Relaxed structures from a DFT study of pyridine adsorbed on bare Ta(110)

They can include metastable forms and reference structures, such as a clean host or a free molecule. Learned potentials proposed many of the starting structures, and made any amorphous part.

A slab (C5H5NTa64), relaxed in r2SCAN+rVV10 with the first 32 atoms held:
75
Lattice="11.4097 0 0 -3.8032 10.7572 0 0 0 28" pbc="T T F"
Ta 0.951 1.345 5
Ta 3.803 1.345 5
Ta 6.656 1.345 5
Ta 9.508 1.345 5
Ta 0 4.034 5
Ta 2.852 4.034 5
Ta 5.705 4.034 5
Ta 8.557 4.034 5
Ta -0.951 6.723 5
Ta 1.902 6.723 5
Ta 4.754 6.723 5
Ta 7.606 6.723 5
Ta -1.902 9.412 5
Ta 0.951 9.412 5
Ta 3.803 9.412 5
Ta 6.656 9.412 5
Ta 0 0 7.329
Ta 2.852 0 7.329
Ta 5.705 0 7.329
Ta 8.557 0 7.329
Ta -0.951 2.689 7.329
Ta 1.902 2.689 7.329
Ta 4.754 2.689 7.329
Ta 7.606 2.689 7.329
Ta -1.902 5.379 7.329
Ta 0.951 5.379 7.329
Ta 3.803 5.379 7.329
Ta 6.656 5.379 7.329
Ta -2.852 8.068 7.329
Ta 0 8.068 7.329
Ta 2.852 8.068 7.329
Ta 5.705 8.068 7.329
Ta 0.953 1.344 9.64
Ta 3.798 1.341 9.643
Ta 6.651 1.359 9.639
Ta 9.516 1.359 9.63
Ta -0.004 4.035 9.604
Ta 2.839 4.016 9.627
Ta 8.556 4.042 9.635
Ta -0.952 6.722 9.645
Ta -1.902 9.407 9.646
Ta 3.808 9.43 9.645
Ta 6.663 9.41 9.643
Ta 5.698 4.035 9.658
Ta 1.896 6.698 9.665
Ta 4.759 6.723 9.689
Ta 7.607 6.725 9.652
Ta 0.951 9.411 9.688
Ta 2.763 0.033 11.875
Ta 8.556 0.039 11.862
Ta 11.364 0.015 11.891
Ta 5.65 0.063 11.894
Ta 4.806 2.642 11.9
Ta -0.931 2.727 11.87
Ta 1.946 2.662 11.88
Ta 7.649 2.672 11.881
Ta 0.89 5.334 11.95
Ta 6.707 5.328 11.891
Ta 9.455 5.413 11.886
Ta -2.862 8.116 11.901
Ta 5.771 8.062 11.906
Ta 3.796 5.289 11.975
Ta -0.014 8.03 12.001
Ta 2.882 8.171 11.967
N 3.475 6.585 13.51
C 2.238 5.88 13.795
C 1.032 6.773 13.827
C 1.396 8.229 13.873
C 3.827 7.843 14.009
C 2.719 8.719 14.219
H 0.593 8.907 14.203
H 4.823 7.997 14.436
H 2.313 5.208 14.649
H 0.3 6.466 14.574
H 2.837 9.68 14.707

A slab (C5H5NTa64), relaxed in rev-vdW-DF2 with the first 32 atoms held:
75
Lattice="11.4314 0 0 -3.8105 10.7776 0 0 0 28.0532" pbc="T T F"
Ta 0.953 1.348 5.01
Ta 3.81 1.348 5.01
Ta 6.669 1.348 5.01
Ta 9.526 1.348 5.01
Ta 0 4.042 5.01
Ta 2.857 4.042 5.01
Ta 5.716 4.042 5.01
Ta 8.573 4.042 5.01
Ta -0.953 6.736 5.01
Ta 1.906 6.736 5.01
Ta 4.763 6.736 5.01
Ta 7.621 6.736 5.01
Ta -1.906 9.43 5.01
Ta 0.953 9.43 5.01
Ta 3.81 9.43 5.01
Ta 6.669 9.43 5.01
Ta 0 0 7.343
Ta 2.857 0 7.343
Ta 5.716 0 7.343
Ta 8.573 0 7.343
Ta -0.953 2.694 7.343
Ta 1.906 2.694 7.343
Ta 4.763 2.694 7.343
Ta 7.621 2.694 7.343
Ta -1.906 5.389 7.343
Ta 0.953 5.389 7.343
Ta 3.81 5.389 7.343
Ta 6.669 5.389 7.343
Ta -2.857 8.083 7.343
Ta 0 8.083 7.343
Ta 2.857 8.083 7.343
Ta 5.716 8.083 7.343
Ta 9.533 1.359 9.647
Ta -0.003 4.043 9.621
Ta 2.846 4.025 9.647
Ta 0.957 1.345 9.657
Ta 3.807 1.342 9.659
Ta 6.663 1.361 9.656
Ta 5.706 4.046 9.68
Ta 8.571 4.05 9.654
Ta -0.95 6.736 9.664
Ta 1.903 6.714 9.687
Ta 4.766 6.736 9.71
Ta 7.62 6.739 9.669
Ta -1.9 9.423 9.669
Ta 0.956 9.427 9.71
Ta 3.813 9.442 9.668
Ta 6.678 9.428 9.661
Ta 2.782 0.028 11.894
Ta 8.574 0.031 11.874
Ta 11.396 0.018 11.909
Ta 5.666 0.067 11.907
Ta -0.932 2.73 11.884
Ta 1.946 2.668 11.896
Ta 4.808 2.653 11.916
Ta 7.662 2.68 11.899
Ta 6.715 5.345 11.911
Ta 9.481 5.418 11.899
Ta -2.863 8.124 11.918
Ta 5.784 8.077 11.916
Ta 0.898 5.348 11.966
Ta 3.806 5.303 12.003
Ta -0.01 8.043 12.027
Ta 2.889 8.189 12.012
N 3.465 6.585 13.56
C 2.226 5.876 13.835
C 1.017 6.769 13.87
C 1.381 8.226 13.919
C 3.813 7.838 14.084
H 0.571 8.912 14.241
C 2.704 8.714 14.284
H 4.818 7.994 14.504
H 0.271 6.454 14.612
H 2.299 5.183 14.683
H 2.82 9.685 14.771

A slab (C5H5NTa64), relaxed in vdW-DF2 with the first 32 atoms held:
75
Lattice="11.7143 0 0 -3.9048 11.0444 0 0 0 28.7476" pbc="T T F"
Ta 0.976 1.381 5.134
Ta 3.905 1.381 5.134
Ta 6.834 1.381 5.134
Ta 9.762 1.381 5.134
Ta 0 4.142 5.134
Ta 2.928 4.142 5.134
Ta 5.857 4.142 5.134
Ta 8.786 4.142 5.134
Ta -0.976 6.902 5.134
Ta 1.953 6.902 5.134
Ta 4.881 6.902 5.134
Ta 7.809 6.902 5.134
Ta -1.953 9.663 5.134
Ta 0.976 9.663 5.134
Ta 3.905 9.663 5.134
Ta 6.834 9.663 5.134
Ta 0 0 7.525
Ta 2.928 0 7.525
Ta 5.857 0 7.525
Ta 8.786 0 7.525
Ta -0.976 2.761 7.525
Ta 1.953 2.761 7.525
Ta 4.881 2.761 7.525
Ta 7.809 2.761 7.525
Ta -1.953 5.523 7.525
Ta 0.976 5.523 7.525
Ta 3.905 5.523 7.525
Ta 6.834 5.523 7.525
Ta -2.928 8.283 7.525
Ta 0 8.283 7.525
Ta 2.928 8.283 7.525
Ta 5.857 8.283 7.525
Ta -0.009 4.134 9.841
Ta 0.985 1.375 9.895
Ta 3.905 1.373 9.897
Ta 6.832 1.394 9.889
Ta 9.769 1.392 9.893
Ta 2.914 4.125 9.886
Ta 5.842 4.148 9.916
Ta 8.777 4.15 9.889
Ta -0.97 6.899 9.902
Ta 7.806 6.907 9.908
Ta -1.939 9.654 9.902
Ta 3.899 9.667 9.916
Ta 6.846 9.666 9.892
Ta 1.956 6.885 9.958
Ta 4.876 6.901 9.957
Ta 0.985 9.654 9.953
Ta 2.859 0.006 12.178
Ta 8.771 0.004 12.164
Ta 11.685 0.024 12.195
Ta 5.821 0.081 12.175
Ta 2.007 2.715 12.182
Ta 4.927 2.736 12.208
Ta 7.861 2.746 12.184
Ta -0.942 2.809 12.17
Ta 0.889 5.444 12.236
Ta 6.857 5.471 12.196
Ta 9.696 5.552 12.183
Ta -2.912 8.331 12.201
Ta 5.944 8.287 12.166
Ta 3.901 5.427 12.316
Ta 0.004 8.216 12.323
Ta 2.966 8.424 12.382
N 3.447 6.639 13.954
C 2.171 5.93 14.18
C 0.974 6.835 14.245
C 1.325 8.29 14.38
C 3.734 7.843 14.623
H 0.527 8.946 14.735
C 2.646 8.703 14.831
H 0.199 6.487 14.925
H 2.236 5.204 14.989
H 4.731 8.011 15.012
H 2.772 9.646 15.344
